Relaxed structures: Ag(001) on ZrO2(−111) (baddeleyite structure)

The metal film is strained to fit the substrate, and the learned potential PET-MAD placed it. DFT then relaxed the substrate's upper half and the film's two nearest planes, with the rest of the film rigid.

The substrate's slab alone (48 O and 24 Zr atoms), relaxed in r2SCAN+rVV10:
72
Lattice="6.7546 0 0 -0.2452 13.1314 0 0 0 27.8043" pbc="T T F"
O 1.728 1.572 5.5
O 4.982 8.137 5.5
O 4.702 2.448 5.938
O 1.203 9.013 5.938
O 3.224 5.801 6.017
O 6.479 12.367 6.017
Zr 6.711 1.498 6.373
O 0.113 3.634 6.358
Zr 3.211 8.064 6.373
O 3.368 10.199 6.358
Zr 4.855 4.407 6.643
Zr 1.355 10.973 6.643
O 6.225 6 6.698
O 2.725 12.566 6.698
Zr 3.099 1.501 6.938
Zr 1.436 5.115 6.913
Zr 6.354 8.067 6.938
Zr 4.691 11.681 6.913
O 2.896 3.671 7.44
O 6.15 10.236 7.44
O 5.1 0.525 7.634
O 1.6 7.091 7.634
O 1.13 1.45 7.989
O 4.385 8.015 7.989
O 5.102 4.09 8.623
O 1.602 10.656 8.623
O 1.15 4.805 9.001
O 4.405 11.371 9.001
O 3.37 1.708 9.226
O -0.13 8.273 9.226
Zr 3.125 3.917 9.546
Zr 6.38 10.483 9.546
O 3.343 5.962 9.634
O -0.157 12.527 9.634
Zr 4.875 0.289 9.808
Zr 1.375 6.855 9.808
Zr 1.389 0.954 9.969
Zr 4.644 7.52 9.969
O 6.174 1.872 10.137
O 2.674 8.438 10.137
Zr 6.377 3.922 10.245
Zr 2.877 10.488 10.245
O 6.173 6.104 10.552
O 2.673 12.67 10.552
O 1.613 3.013 10.78
O 4.868 9.578 10.78
O 4.412 3.739 11.163
O 0.913 10.305 11.163
O 1.641 6.373 11.793
O 4.896 12.939 11.793
O 1.174 0.722 12.14
O 4.429 7.287 12.14
O 6.623 4.152 12.352
O 3.123 10.717 12.352
Zr 1.335 2.703 12.861
Zr 6.431 6.318 12.851
Zr 4.589 9.269 12.861
Zr 2.931 12.883 12.851
O 3.299 1.82 13.087
Zr 4.667 3.414 13.143
O 6.553 8.385 13.087
Zr 1.167 9.98 13.143
O 2.654 4.186 13.422
Zr 2.817 6.323 13.407
O 5.909 10.751 13.422
Zr 6.072 12.889 13.407
O 6.303 2.013 13.759
O 2.803 8.579 13.759
O 4.82 5.374 13.851
O 1.32 11.94 13.851
O 1.045 6.25 14.286
O 4.3 12.816 14.286

The strained film alone (40 Ag atoms), relaxed in r2SCAN+rVV10:
40
Lattice="6.7546 0 0 -0.2452 13.1314 0 0 0 27.8043" pbc="T T F"
Ag 3.399 1.042 16.772
Ag 6.076 2.355 16.772
Ag 1.999 3.668 16.772
Ag 4.676 4.981 16.772
Ag 0.599 6.294 16.772
Ag 3.276 7.607 16.772
Ag 5.954 8.92 16.772
Ag 1.876 10.233 16.772
Ag 4.554 11.547 16.772
Ag 0.476 12.86 16.772
Ag 5.438 0.385 18.677
Ag 1.361 1.699 18.677
Ag 4.038 3.012 18.677
Ag -0.039 4.325 18.677
Ag 2.638 5.638 18.677
Ag 5.316 6.951 18.677
Ag 1.238 8.264 18.677
Ag 3.916 9.577 18.677
Ag -0.162 10.89 18.677
Ag 2.516 12.204 18.677
Ag 3.403 1.044 20.609
Ag 6.08 2.357 20.609
Ag 2.003 3.67 20.609
Ag 4.68 4.983 20.609
Ag 0.603 6.296 20.609
Ag 3.28 7.61 20.609
Ag 5.957 8.923 20.609
Ag 1.88 10.236 20.609
Ag 4.557 11.549 20.609
Ag 0.48 12.862 20.609
Ag 5.441 0.387 22.647
Ag 1.364 1.7 22.647
Ag 4.041 3.014 22.647
Ag -0.036 4.327 22.647
Ag 2.641 5.64 22.647
Ag 5.319 6.953 22.647
Ag 1.241 8.266 22.647
Ag 3.919 9.579 22.647
Ag -0.159 10.892 22.647
Ag 2.519 12.206 22.647
